Relaxed structures: P63/mmc Ti2GaC(0001) on P-3m1 Ge2Sb2Te5(0001)

7 cells of Ti2GaC(0001) on 4 of Ge2Sb2Te5(0001), with [41-50] along [11-20]; the film is strained by +4.7% and +4.7% in the plane and −2.2% along its normal. The learned potential PET-MAD placed the film on the substrate, for up to three pairs of terminations. DFT then relaxed up to 6 Å on each side of the interface, with the rest of the substrate held and the rest of the film rigid, and the same atoms of each slab alone.

The interface (14 C, 14 Ga, 16 Ge, 16 Sb, 40 Te and 28 Ti atoms), relaxed in r2SCAN+rVV10:
128
Lattice="8.4865 0 0 -4.2433 7.3495 0 0 0 60.48" pbc="T T F"
Te 2.125 1.227 7.846
Te 6.368 1.227 7.846
Te 0.003 4.902 7.846
Te 4.247 4.902 7.846
Sb 0.006 0.004 9.552
Sb 4.249 0.004 9.552
Sb -2.116 3.679 9.552
Sb 2.127 3.679 9.552
Te 0.002 2.452 11.567
Te 4.245 2.452 11.567
Te -2.12 6.127 11.567
Te 2.124 6.127 11.567
Ge 2.122 1.225 13.227
Ge 6.365 1.225 13.227
Ge 0 4.9 13.227
Ge 4.243 4.9 13.227
Te 0 0 14.946
Te 4.243 0 14.946
Te -2.122 3.675 14.946
Te 2.122 3.675 14.946
Ge 0 2.45 16.665
Ge 4.243 2.45 16.665
Ge -2.122 6.125 16.665
Ge 2.122 6.125 16.665
Te 2.122 1.225 18.324
Te 6.365 1.225 18.324
Te 0 4.9 18.324
Te 4.243 4.9 18.324
Sb 0 0 20.353
Sb 4.243 0 20.353
Sb -2.122 3.675 20.353
Sb 2.122 3.675 20.353
Te 0 2.45 22.056
Te 4.243 2.45 22.056
Te -2.122 6.125 22.056
Te 2.122 6.125 22.056
Te 2.122 1.225 25.166
Te 6.365 1.225 25.166
Te 0 4.9 25.166
Te 4.243 4.9 25.166
Sb 0 0 26.869
Sb 4.243 0 26.869
Sb -2.122 3.675 26.869
Sb 2.122 3.675 26.869
Te 0 2.45 28.898
Te 4.243 2.45 28.898
Te -2.122 6.125 28.898
Te 2.122 6.125 28.898
Ge 2.122 1.225 30.558
Ge 6.365 1.225 30.558
Ge 0 4.9 30.558
Ge 4.243 4.9 30.558
Te 0 0 32.276
Te 4.243 0 32.276
Te -2.122 3.675 32.276
Te 2.122 3.675 32.276
Ge 0 2.45 33.995
Ge 4.243 2.45 33.995
Ge -2.122 6.125 33.995
Ge 2.122 6.125 33.995
Te -0.039 4.876 35.429
Te 2.115 1.164 35.741
Te 4.293 4.913 35.687
Te 6.295 1.095 35.811
Sb 4.21 7.22 37.363
Sb 4.185 0.356 37.774
Sb -1.21 3.771 37.776
Sb 1.541 3.781 37.979
Te 1.722 6.291 39.939
Te -1.906 6.091 40.045
Te 0.749 1.978 40.11
Te 4.399 3.172 40.055
Ti 2.38 3.648 42.088
Ti 1.768 0.512 42.22
Ti 4.794 1.582 42.198
Ti -0.687 2.633 42.241
Ti 5.366 4.722 42.18
Ti -0.081 5.824 42.165
Ti 2.958 6.849 42.244
C 2.972 1.933 43.243
C 0.522 4.035 43.207
C 3.556 5.083 43.229
C -0.061 0.896 43.29
C 5.964 2.987 43.279
C -1.888 6.127 43.324
C 1.157 7.164 43.297
Ti 3.575 0.179 44.4
Ti 6.586 1.239 44.396
Ti 1.162 2.302 44.375
Ti 4.146 3.342 44.378
Ti -1.292 4.392 44.383
Ti 1.738 5.395 44.367
Ti -3.706 6.48 44.396
Ga 1.746 0.519 46.525
Ga 4.777 1.569 46.525
Ga -0.679 2.619 46.525
Ga 2.352 3.668 46.525
Ga 5.383 4.718 46.525
Ga -0.073 5.768 46.525
Ga 2.958 6.818 46.525
Ti 3.565 0.164 48.643
Ti 6.595 1.214 48.643
Ti 1.14 2.264 48.643
Ti 4.171 3.314 48.643
Ti -1.285 4.364 48.643
Ti 1.746 5.414 48.643
Ti -3.71 6.464 48.643
C -0.073 0.865 49.757
C 2.958 1.915 49.757
C 5.989 2.965 49.757
C 0.534 4.014 49.757
C 3.564 5.064 49.757
C -1.891 6.114 49.757
C 1.14 7.164 49.757
Ti 1.746 0.514 50.873
Ti 4.777 1.564 50.873
Ti -0.679 2.614 50.873
Ti 2.352 3.664 50.873
Ti 5.383 4.714 50.873
Ti -0.073 5.764 50.873
Ti 2.958 6.814 50.873
Ga 3.566 0.169 52.937
Ga 6.597 1.219 52.937
Ga 1.141 2.269 52.937
Ga 4.172 3.319 52.937
Ga -1.284 4.369 52.937
Ga 1.747 5.419 52.937
Ga -3.708 6.469 52.937

The strained slab of P63/mmc Ti2GaC(0001) alone (14 C, 14 Ga and 28 Ti atoms), relaxed in r2SCAN+rVV10:
56
Lattice="8.4865 0 0 -4.2433 7.3495 0 0 0 24" pbc="T T F"
Ti 1.513 0.537 6.629
Ti 4.544 1.587 6.629
Ti -0.912 2.636 6.629
Ti 2.119 3.686 6.629
Ti 5.15 4.736 6.629
Ti -0.306 5.786 6.629
Ti 2.725 6.836 6.629
C -0.305 0.887 7.649
C 2.726 1.937 7.649
C 5.757 2.987 7.649
C 0.301 4.037 7.649
C 3.332 5.087 7.649
C -2.124 6.137 7.649
C 0.907 7.187 7.649
Ti 3.33 0.189 8.808
Ti 6.361 1.239 8.808
Ti 0.906 2.289 8.808
Ti 3.937 3.339 8.808
Ti -1.519 4.389 8.808
Ti 1.512 5.439 8.808
Ti 4.543 6.489 8.808
Ga 1.508 0.526 10.934
Ga 4.539 1.576 10.934
Ga -0.917 2.626 10.934
Ga 2.114 3.676 10.934
Ga 5.145 4.726 10.934
Ga -0.31 5.776 10.934
Ga 2.72 6.826 10.934
Ti 3.327 0.172 13.052
Ti 6.358 1.222 13.052
Ti 0.902 2.272 13.052
Ti 3.933 3.322 13.052
Ti -1.523 4.372 13.052
Ti 1.508 5.422 13.052
Ti 4.539 6.472 13.052
C -0.31 0.873 14.167
C 2.721 1.922 14.167
C 5.752 2.972 14.167
C 0.296 4.022 14.167
C 3.327 5.072 14.167
C -2.129 6.122 14.167
C 0.902 7.172 14.167
Ti 1.508 0.522 15.282
Ti 4.539 1.572 15.282
Ti -0.916 2.622 15.282
Ti 2.115 3.672 15.282
Ti 5.145 4.722 15.282
Ti -0.31 5.772 15.282
Ti 2.721 6.822 15.282
Ga 3.328 0.177 17.347
Ga 6.359 1.227 17.347
Ga 0.904 2.277 17.347
Ga 3.934 3.327 17.347
Ga -1.521 4.377 17.347
Ga 1.51 5.427 17.347
Ga 4.541 6.477 17.347
